Relaxed structures from a DFT study of an O vacancy holding one H in amorphous In2O3

They can include metastable forms and reference structures, such as a clean host or a free molecule. Learned potentials proposed many of the starting structures, and made any amorphous part.

A periodic cell (HIn72O107, charge +1), relaxed in r2SCAN:
180
Lattice="13.4364 0 0 0 13.4364 0 0 0 13.4364" pbc="T T T"
O 12.622 12.024 0.096
O 11.106 4.045 0.23
O 2.765 11.544 0.17
O 1.979 3.798 0.311
O 12.399 1.694 0.433
O 8.442 2.164 0.435
In 2.22 9.283 0.401
In 7.344 9.682 0.362
O 6.4 7.676 0.516
O 11.031 7.003 0.627
O 0.171 9.45 0.619
In 6.849 3.547 0.662
O 1.795 7.164 0.686
In 13.257 3.8 1.03
O 8.038 5.345 1.109
O 9.362 13.047 1.088
O 5.57 10.677 1.248
In 13.112 7.208 1.308
O 10.738 10.461 1.334
In 2.71 13.158 1.497
In 10.302 5.313 1.64
O 6.668 0.489 1.707
In 3.737 3.896 1.776
In 10.076 8.545 1.816
O 4.543 5.884 1.955
In 12.761 10.781 2.029
O 8.085 10.381 2.198
O 3.297 1.804 2.343
In 6.562 6.532 2.323
In 8.694 1.23 2.383
O 5.754 3.306 2.375
O 3.036 8.946 2.362
O 1.026 0.137 2.549
In 12.449 0.921 2.485
O 12.607 5.45 2.503
In 2.739 6.73 2.558
In 6.64 12.055 2.604
O 12.02 8.559 2.719
O 0.068 2.797 2.849
O 10.62 1.858 2.941
O 8.64 7.537 2.946
In 9.851 11.681 2.892
O 2.176 4.774 2.999
In 4.829 9.667 3.009
O 4.333 12.757 2.98
O 11.836 12.421 3.064
In 5.256 1.415 3.227
O 9.798 4.72 3.445
O 0.996 7.588 3.425
O 0.602 10.976 3.723
O 8.402 12.905 3.675
In 1.713 1.757 3.778
O 5.882 8.04 3.784
O 7.83 2.208 4.037
In 0.319 4.582 4.127
In 7.796 9.237 4.087
O 6.97 5.624 4.22
In 1.758 9.378 4.171
O 9.771 9.987 4.19
O 6.225 10.79 4.21
In 12.532 7.61 4.497
In 10.313 3.105 4.623
In 9.035 6.196 4.717
O 3.615 10.195 4.79
O 5.968 0.242 4.995
O 0.141 0.903 4.982
O 4.745 2.724 4.978
In 6.771 3.702 5.064
In 4.573 12.067 5.065
In 13.176 12.337 5.117
In 8.011 0.564 5.429
O 1.654 3.206 5.356
O 10.851 6.85 5.443
H 3.045 5.842 5.464
O 12.131 3.764 5.588
O 0.077 6.084 5.611
In 6.107 6.853 5.751
O 7.984 7.934 5.782
O 12.77 9.299 5.808
O 11.202 12.207 5.774
O 8.846 4.311 5.885
In 10.903 10.173 5.863
O 9.803 1.585 6.049
In 3.47 4.167 6.163
O 1.957 8.634 6.167
O 3.48 13.367 6.336
In 13.412 2.321 6.525
O 5.587 4.91 6.493
In 5.075 1.299 6.663
In 3.894 9.4 6.817
O 6.951 2.373 6.938
In 11.663 5.639 7.016
In 1.506 6.719 6.99
O 5.125 11.136 7.014
O 8.398 12.684 6.961
O 4.975 7.735 7.215
O 0.284 11.918 7.188
In 10.476 13.393 7.321
In 9.041 2.959 7.524
In 0.672 9.888 7.457
O 9.886 10.044 7.593
O 12.23 1.151 7.809
O 4.109 2.797 7.796
In 8.834 8.302 7.798
O 2.543 5.226 8.007
In 6.949 11.617 7.973
O 7.71 6.604 8.24
O 10.469 6.982 8.233
O 2.671 10.468 8.224
In 3.575 12.349 8.207
O 0.972 2.816 8.308
In 5.992 3.91 8.341
O 10.718 4.116 8.299
O 13.277 6.147 8.327
O 5.453 13.366 8.576
O 7.074 9.524 8.706
O 1.902 8.004 8.774
O 9.702 1.404 8.892
O 12.817 9.477 9.03
In 13.314 13.132 8.986
O 2.043 0.08 9.118
O 8.029 4.01 9.097
In 6.129 7.537 9.127
In 2.733 2.106 9.218
O 11.085 12.353 9.185
In 9.339 5.66 9.316
In 0.804 4.547 9.421
In 10.961 10.279 9.403
O 5.168 5.445 9.527
In 11.528 2.521 9.617
In 3.27 6.393 9.637
O 7.913 12.016 9.795
In 0.11 7.7 9.941
O 4.367 8.158 10.07
O 9.415 9 10.136
O 5.922 2.714 10.216
In 2.849 9.58 10.229
In 9.437 13.341 10.307
O 12.922 1.19 10.495
In 5.748 0.576 10.566
O 12.599 4.069 10.581
O 3.762 11.466 10.628
O 2.705 3.633 10.721
O 1.44 6.132 10.689
In 7.758 10.148 10.692
O 3.702 1.089 10.943
In 8.012 2.988 10.922
O 0.439 12.133 10.966
O 6.88 7.282 11.123
O 10.07 3 11.227
O 7.791 0.924 11.323
In 2.387 12.869 11.269
In 5.013 4.328 11.371
O 9.651 6.059 11.41
O 12.145 7.275 11.366
O 1.172 9.127 11.369
O 11.24 10.264 11.654
In 10.41 8.209 11.821
In 11.639 5.277 11.941
O 10.624 0.16 12.043
O 3.93 6.044 12
O 6.212 9.822 11.998
In 13.257 10.475 12.126
O 7.045 4.423 12.17
In 5.142 7.811 12.183
In 13.016 0.319 12.36
O 5.69 12.967 12.411
In 2.87 2.38 12.467
O 3.688 9.239 12.476
In 1.931 5.657 12.647
O 8.406 11.332 12.574
In 7.927 6.429 12.694
In 4.691 11.15 12.681
O 1.771 0.65 12.94
In 10.428 2.109 13.083
In 10.436 11.74 13.119
O 4.69 3.24 13.213
O 13.336 5.496 13.229
In 7.607 13.333 13.204
O 8.948 8.389 13.283

A periodic cell (HIn72O107, charge +1), relaxed in HSE06:
180
Lattice="13.4364 0 0 0 13.4364 0 0 0 13.4364" pbc="T T T"
O 12.603 12.042 0.077
O 11.105 4.047 0.213
O 1.961 3.807 0.297
O 2.817 11.535 0.291
O 12.375 1.691 0.418
In 7.347 9.659 0.364
O 8.475 2.186 0.469
O 6.404 7.66 0.518
In 2.243 9.308 0.48
In 6.871 3.538 0.648
O 0.206 9.506 0.63
O 11.03 6.971 0.661
O 1.769 7.178 0.716
In 13.255 3.818 1.047
O 8.027 5.351 1.095
O 9.357 13.029 1.079
In 13.103 7.18 1.335
O 10.754 10.446 1.332
O 5.584 10.647 1.264
In 10.241 5.286 1.603
In 2.758 13.16 1.561
O 6.689 0.448 1.677
In 3.73 3.881 1.746
In 10.101 8.53 1.806
O 4.527 5.879 1.969
In 12.769 10.797 2.032
O 8.098 10.357 2.189
O 5.727 3.297 2.296
In 6.538 6.518 2.325
In 12.443 0.909 2.444
In 8.697 1.209 2.38
O 3.323 1.788 2.378
O 3.062 8.922 2.407
O 1.03 0.15 2.526
O 12.665 5.426 2.51
In 2.724 6.71 2.573
In 6.645 12.034 2.595
O 12.039 8.528 2.72
O 0.047 2.777 2.846
O 8.679 7.531 2.946
In 9.852 11.667 2.869
O 10.61 1.817 2.981
O 2.179 4.752 2.979
In 4.852 9.65 3.032
O 11.833 12.424 3.04
O 4.388 12.772 3.009
In 5.33 1.437 3.249
O 9.825 4.688 3.422
O 1.022 7.594 3.474
O 8.409 12.887 3.66
In 1.707 1.765 3.76
O 5.917 8.031 3.782
O 0.585 10.961 3.755
O 7.655 2.131 3.979
In 0.346 4.579 4.138
In 7.826 9.22 4.078
O 6.985 5.614 4.213
In 1.775 9.384 4.193
O 9.773 10.013 4.207
O 6.249 10.773 4.204
In 12.545 7.611 4.518
In 10.387 3.108 4.626
In 9.055 6.172 4.684
O 3.631 10.199 4.802
O 5.975 0.225 5.047
O 0.235 0.876 5.028
O 4.782 2.739 4.982
In 6.797 3.702 5.09
In 4.602 12.063 5.073
In 13.207 12.339 5.148
O 1.671 3.211 5.338
In 8.013 0.536 5.405
H 3.106 5.824 5.416
O 10.877 6.777 5.418
O 12.17 3.744 5.588
O 0.094 6.081 5.621
O 8.857 4.272 5.839
In 6.134 6.854 5.753
O 8.009 7.91 5.773
O 12.748 9.283 5.833
O 11.239 12.219 5.79
In 10.909 10.199 5.867
O 9.771 1.591 6.019
In 3.49 4.179 6.139
O 1.96 8.649 6.189
O 3.505 13.368 6.334
In 0.011 2.315 6.525
O 5.619 4.926 6.501
In 5.079 1.314 6.657
In 3.901 9.412 6.827
O 6.941 2.396 6.962
In 11.664 5.646 7.035
In 1.479 6.736 7.016
O 5.135 11.142 7.018
O 8.399 12.691 6.961
O 5.014 7.773 7.201
O 0.294 11.901 7.211
In 10.474 13.414 7.306
In 9.026 2.959 7.509
In 0.671 9.88 7.479
O 9.896 10.022 7.586
O 12.234 1.155 7.79
O 4.104 2.808 7.777
In 8.824 8.308 7.796
O 2.544 5.261 7.995
In 6.945 11.643 7.983
O 10.437 6.969 8.217
O 2.692 10.475 8.239
In 3.567 12.362 8.179
O 0.969 2.842 8.3
In 5.979 3.924 8.346
O 10.699 4.116 8.275
O 13.268 6.144 8.344
O 7.697 6.643 8.287
O 5.437 13.354 8.605
O 7.066 9.55 8.729
O 1.873 8.018 8.779
O 9.704 1.411 8.869
O 12.785 9.46 9.012
In 13.292 13.141 8.981
O 2.036 0.096 9.091
O 8.025 4.017 9.085
In 6.112 7.572 9.144
In 2.726 2.122 9.187
O 11.071 12.36 9.165
In 9.324 5.662 9.312
In 0.798 4.549 9.444
In 10.954 10.295 9.395
O 5.14 5.441 9.536
In 11.51 2.536 9.604
In 3.253 6.396 9.64
O 7.933 12.031 9.79
In 0.099 7.713 9.954
O 4.337 8.157 10.078
O 9.401 9.044 10.144
O 5.916 2.733 10.215
In 2.835 9.588 10.242
In 9.435 13.367 10.295
O 12.867 1.184 10.486
In 5.729 0.597 10.577
O 12.561 4.091 10.561
O 2.621 3.623 10.685
O 1.435 6.144 10.7
In 7.744 10.188 10.701
O 3.715 11.456 10.698
O 3.693 1.117 10.91
In 7.996 2.99 10.902
O 0.433 12.152 10.958
O 6.822 7.247 11.142
O 10.042 2.974 11.208
In 2.373 12.911 11.214
O 7.774 0.935 11.329
O 1.141 9.153 11.334
In 5.027 4.354 11.381
O 9.639 6.063 11.399
O 12.117 7.279 11.358
O 11.254 10.265 11.652
In 10.395 8.227 11.79
In 11.641 5.296 11.944
O 10.584 0.154 12.039
O 3.914 6.043 12.014
O 6.209 9.818 12.011
In 13.263 10.496 12.133
O 7.05 4.408 12.175
In 5.117 7.813 12.203
In 13.02 0.328 12.349
In 2.831 2.401 12.427
O 5.701 12.938 12.385
O 3.667 9.23 12.516
O 8.409 11.313 12.581
In 1.919 5.685 12.664
In 7.919 6.437 12.684
In 4.678 11.145 12.704
O 1.761 0.657 12.883
In 10.422 2.111 13.055
In 10.438 11.734 13.114
O 4.646 3.246 13.166
O 13.33 5.501 13.23
In 7.608 13.302 13.188
O 8.958 8.372 13.273

A periodic cell (HIn72O107, charge +1), relaxed in r2SCAN:
180
Lattice="13.4364 0 0 0 13.4364 0 0 0 13.4364" pbc="T T T"
O 2.768 11.583 0.079
O 12.626 12.035 0.109
O 11.1 4.048 0.187
In 2.196 9.219 0.298
In 7.367 9.672 0.347
O 12.402 1.709 0.415
O 8.422 2.161 0.438
O 2.042 3.824 0.426
O 6.426 7.675 0.498
O 11.05 6.984 0.595
O 1.775 7.108 0.605
O 0.168 9.454 0.61
In 6.835 3.552 0.718
In 13.274 3.775 0.975
O 8.034 5.344 1.112
O 9.347 13.03 1.084
In 13.118 7.191 1.249
O 5.59 10.679 1.235
O 10.751 10.457 1.336
In 2.667 13.127 1.507
In 10.308 5.298 1.608
O 6.654 0.493 1.726
In 10.091 8.53 1.794
In 3.772 3.932 1.902
O 4.572 5.911 1.945
In 12.767 10.793 2.024
O 8.099 10.381 2.186
In 6.583 6.563 2.328
O 3.033 8.97 2.286
In 8.691 1.221 2.371
O 3.279 1.818 2.357
O 12.665 5.42 2.408
In 12.462 0.944 2.458
O 5.803 3.308 2.527
In 2.738 6.763 2.475
O 1.02 0.096 2.628
In 6.666 12.046 2.591
O 12.024 8.529 2.696
O 0.15 2.787 2.799
O 10.624 1.872 2.855
O 8.649 7.546 2.935
In 9.866 11.678 2.887
In 4.835 9.659 2.976
O 4.291 12.742 2.976
O 11.839 12.449 3.057
In 5.208 1.363 3.222
O 2.318 4.867 3.24
O 9.782 4.743 3.408
O 1.01 7.611 3.405
O 8.417 12.902 3.667
In 1.722 1.742 3.828
O 5.899 8.061 3.772
O 0.552 10.965 3.756
O 7.948 2.234 4.061
In 0.289 4.575 4.087
In 7.801 9.244 4.073
In 1.774 9.4 4.122
O 6.959 5.646 4.236
O 9.781 9.998 4.191
O 6.226 10.8 4.192
In 12.528 7.634 4.494
In 10.237 3.086 4.562
In 9.042 6.193 4.708
O 3.63 10.184 4.755
O 5.99 0.236 4.976
O 4.683 2.639 5.011
In 6.706 3.686 4.973
O 0.178 0.973 5.075
In 4.59 12.053 5.063
In 13.186 12.414 5.106
In 8.036 0.553 5.421
O 1.655 3.248 5.372
O 12.086 3.736 5.357
O 10.861 6.834 5.436
O 0.079 6.09 5.567
In 6.168 6.83 5.826
O 8.004 7.961 5.766
O 11.221 12.239 5.778
O 8.79 4.324 5.857
O 12.747 9.282 5.867
In 10.904 10.21 5.864
O 9.81 1.588 6.057
O 1.944 8.712 6.15
In 3.426 3.957 6.269
O 5.436 4.882 6.424
O 3.503 13.337 6.351
In 13.389 2.468 6.586
In 5.109 1.24 6.704
In 3.895 9.415 6.802
O 6.926 2.392 6.901
In 11.633 5.602 7.007
In 1.341 6.895 6.989
O 5.139 11.127 7.011
O 8.409 12.678 6.957
O 4.943 7.73 7.203
O 0.298 12.007 7.193
In 10.502 13.425 7.331
In 8.981 2.968 7.493
In 0.655 9.989 7.458
H 12.919 4.108 7.557
O 9.899 10.057 7.599
O 2.569 5.367 7.654
O 12.241 1.224 7.846
In 8.829 8.312 7.778
O 4.158 2.727 7.896
In 6.964 11.607 7.964
O 7.628 6.594 8.12
O 10.406 6.97 8.21
O 2.67 10.478 8.217
In 3.573 12.355 8.246
In 5.966 3.902 8.327
O 10.574 4.143 8.302
O 13.199 6.405 8.323
O 1.247 2.782 8.36
O 5.47 13.351 8.589
O 7.09 9.514 8.696
O 1.951 8.027 8.8
O 9.662 1.406 8.877
In 13.373 13.222 9.002
O 7.955 4.012 9.097
In 0.598 4.577 9.149
In 6.126 7.545 9.121
O 12.885 9.561 9.099
O 2.093 0.072 9.228
O 11.093 12.38 9.189
In 9.264 5.658 9.284
In 2.838 2.103 9.438
In 10.984 10.302 9.396
O 5.121 5.42 9.504
In 3.264 6.374 9.478
In 11.455 2.533 9.597
O 7.903 12.024 9.794
In 0.16 7.742 9.992
O 4.371 8.117 10.066
O 9.435 9.01 10.117
O 5.905 2.687 10.247
In 2.894 9.575 10.219
In 9.441 13.344 10.303
O 12.895 1.238 10.509
O 12.525 4.115 10.468
O 1.467 5.984 10.521
In 5.778 0.544 10.585
O 3.795 11.453 10.619
In 7.783 10.154 10.685
In 7.977 2.988 10.93
O 2.907 3.618 10.972
O 0.445 12.165 11.004
O 3.751 1.025 11.1
O 6.903 7.246 11.089
O 10.033 2.989 11.224
O 7.807 0.915 11.331
In 4.997 4.317 11.409
O 9.653 6.073 11.376
O 12.186 7.3 11.401
O 1.227 9.136 11.42
In 2.414 12.816 11.386
O 11.246 10.27 11.65
In 10.418 8.205 11.795
In 11.632 5.279 11.899
O 3.956 6.047 12.047
O 6.242 9.792 11.978
O 10.622 0.161 12.052
In 13.254 10.489 12.118
O 7.036 4.423 12.188
In 5.163 7.78 12.167
In 13.006 0.331 12.35
O 5.733 12.931 12.426
In 1.963 5.538 12.528
O 3.737 9.235 12.47
O 8.425 11.315 12.563
In 2.98 2.329 12.672
In 7.935 6.41 12.684
In 4.729 11.127 12.676
O 1.758 0.666 13.027
In 10.411 2.113 13.081
O 13.373 5.417 13.116
In 10.444 11.735 13.118
In 7.626 13.329 13.207
O 8.97 8.377 13.272
O 4.776 3.244 13.36

A periodic cell (HIn72O107, charge +1), relaxed in HSE06:
180
Lattice="13.4364 0 0 0 13.4364 0 0 0 13.4364" pbc="T T T"
O 2.837 11.711 0.035
O 12.602 12.084 0.089
O 11.059 4.054 0.174
In 2.183 9.16 0.303
In 7.372 9.645 0.344
O 12.372 1.731 0.395
O 8.423 2.17 0.45
O 2.036 3.826 0.42
O 6.446 7.645 0.473
O 11.039 6.93 0.601
O 1.715 7.093 0.637
O 0.21 9.559 0.616
In 6.812 3.531 0.704
In 13.269 3.768 0.982
O 7.993 5.335 1.115
O 9.329 13.014 1.074
O 5.618 10.694 1.213
In 13.085 7.115 1.274
O 10.795 10.45 1.346
In 2.695 13.169 1.513
In 10.2 5.273 1.57
O 6.662 0.476 1.718
In 10.132 8.517 1.778
In 3.758 3.934 1.895
O 4.548 5.915 1.98
In 12.808 10.892 2.001
O 8.12 10.371 2.163
In 6.553 6.558 2.346
O 3.026 8.978 2.282
In 12.445 0.942 2.415
In 8.688 1.212 2.367
O 3.278 1.817 2.38
O 12.724 5.364 2.407
O 5.779 3.297 2.492
In 2.717 6.757 2.501
O 1.008 0.087 2.582
In 6.699 12.039 2.571
O 12.047 8.433 2.683
O 0.141 2.749 2.792
O 10.612 1.85 2.867
O 8.718 7.521 2.926
In 4.834 9.688 2.936
In 9.871 11.662 2.873
O 11.826 12.472 3.041
O 4.288 12.766 2.986
In 5.223 1.367 3.228
O 2.306 4.852 3.219
O 9.818 4.728 3.404
O 1.056 7.613 3.487
O 5.979 8.143 3.611
O 8.437 12.898 3.653
In 1.705 1.725 3.813
O 0.523 10.961 3.786
O 7.911 2.218 4.048
In 7.806 9.22 4.039
In 0.303 4.549 4.094
In 1.785 9.422 4.126
O 9.771 10.015 4.201
O 6.229 10.822 4.162
O 6.945 5.684 4.303
In 12.537 7.623 4.514
In 10.266 3.075 4.56
In 9.063 6.187 4.672
O 3.646 10.183 4.744
O 5.997 0.246 4.981
O 4.718 2.657 5.021
In 6.726 3.688 4.996
O 0.288 0.93 5.137
In 4.624 12.048 5.056
In 13.21 12.411 5.151
O 12.126 3.67 5.332
In 8.043 0.54 5.401
O 1.679 3.238 5.363
O 10.875 6.783 5.443
O 0.07 6.069 5.57
O 8.783 4.313 5.842
O 8.042 7.978 5.763
O 11.251 12.24 5.797
O 12.727 9.264 5.885
In 10.906 10.221 5.857
O 9.794 1.592 6.048
In 6.338 6.727 6.094
O 1.944 8.732 6.162
In 3.438 3.943 6.271
O 3.545 13.315 6.359
O 5.464 4.836 6.489
In 13.419 2.464 6.59
In 5.117 1.238 6.697
In 3.915 9.418 6.778
O 6.922 2.38 6.931
O 8.409 12.682 6.947
In 11.621 5.613 7.037
In 1.325 6.902 6.965
O 5.166 11.118 7.003
O 4.969 7.756 7.231
O 0.304 11.982 7.225
In 10.506 0.002 7.323
In 8.96 2.966 7.482
In 0.662 9.974 7.471
H 12.874 4.11 7.568
O 2.603 5.412 7.581
O 9.938 10.041 7.6
O 12.255 1.224 7.835
In 8.821 8.343 7.786
O 4.14 2.699 7.896
In 6.963 11.635 7.968
O 7.548 6.633 8.079
O 10.339 6.961 8.216
O 2.699 10.47 8.209
In 3.57 12.355 8.248
O 10.538 4.15 8.289
O 13.197 6.417 8.322
O 1.247 2.834 8.37
In 5.933 3.866 8.37
O 5.466 13.335 8.61
O 7.105 9.53 8.721
O 1.927 8.03 8.794
O 9.671 1.412 8.855
In 13.375 13.23 9.005
O 7.934 4.023 9.097
O 12.882 9.553 9.099
O 2.093 0.082 9.22
In 0.552 4.591 9.169
In 6.106 7.613 9.167
O 11.084 12.39 9.18
In 9.236 5.644 9.281
In 2.819 2.102 9.439
In 3.248 6.378 9.413
In 10.998 10.324 9.396
O 5.077 5.405 9.521
In 11.435 2.541 9.579
O 7.932 12.039 9.777
In 0.158 7.747 9.998
O 4.324 8.098 10.102
O 9.438 9.055 10.125
In 2.88 9.58 10.209
O 5.893 2.695 10.263
In 9.444 13.373 10.294
O 12.849 1.235 10.495
O 12.469 4.134 10.458
O 1.484 5.979 10.508
In 5.766 0.558 10.588
O 3.771 11.437 10.627
In 7.796 10.204 10.7
In 7.954 2.999 10.931
O 2.903 3.61 10.966
O 0.46 12.187 11.015
O 3.745 1.023 11.1
O 6.855 7.209 11.091
O 10.002 2.973 11.203
O 7.797 0.929 11.323
In 4.973 4.336 11.422
O 9.624 6.078 11.363
O 12.162 7.29 11.379
O 1.225 9.148 11.419
In 2.428 12.819 11.42
O 11.27 10.27 11.656
In 10.41 8.215 11.767
In 11.61 5.289 11.912
O 6.255 9.779 11.972
O 10.583 0.163 12.054
O 3.949 6.034 12.14
In 13.267 10.522 12.122
O 7.021 4.417 12.195
In 5.138 7.769 12.191
In 13.013 0.364 12.338
O 5.772 12.907 12.388
In 1.95 5.532 12.527
O 3.744 9.243 12.529
O 8.44 11.301 12.562
In 2.965 2.344 12.655
In 7.914 6.413 12.681
In 4.747 11.127 12.668
O 1.716 0.721 12.992
In 10.39 2.12 13.054
O 13.365 5.382 13.096
In 10.447 11.733 13.119
In 7.639 13.32 13.188
O 4.758 3.238 13.347
O 8.991 8.367 13.264
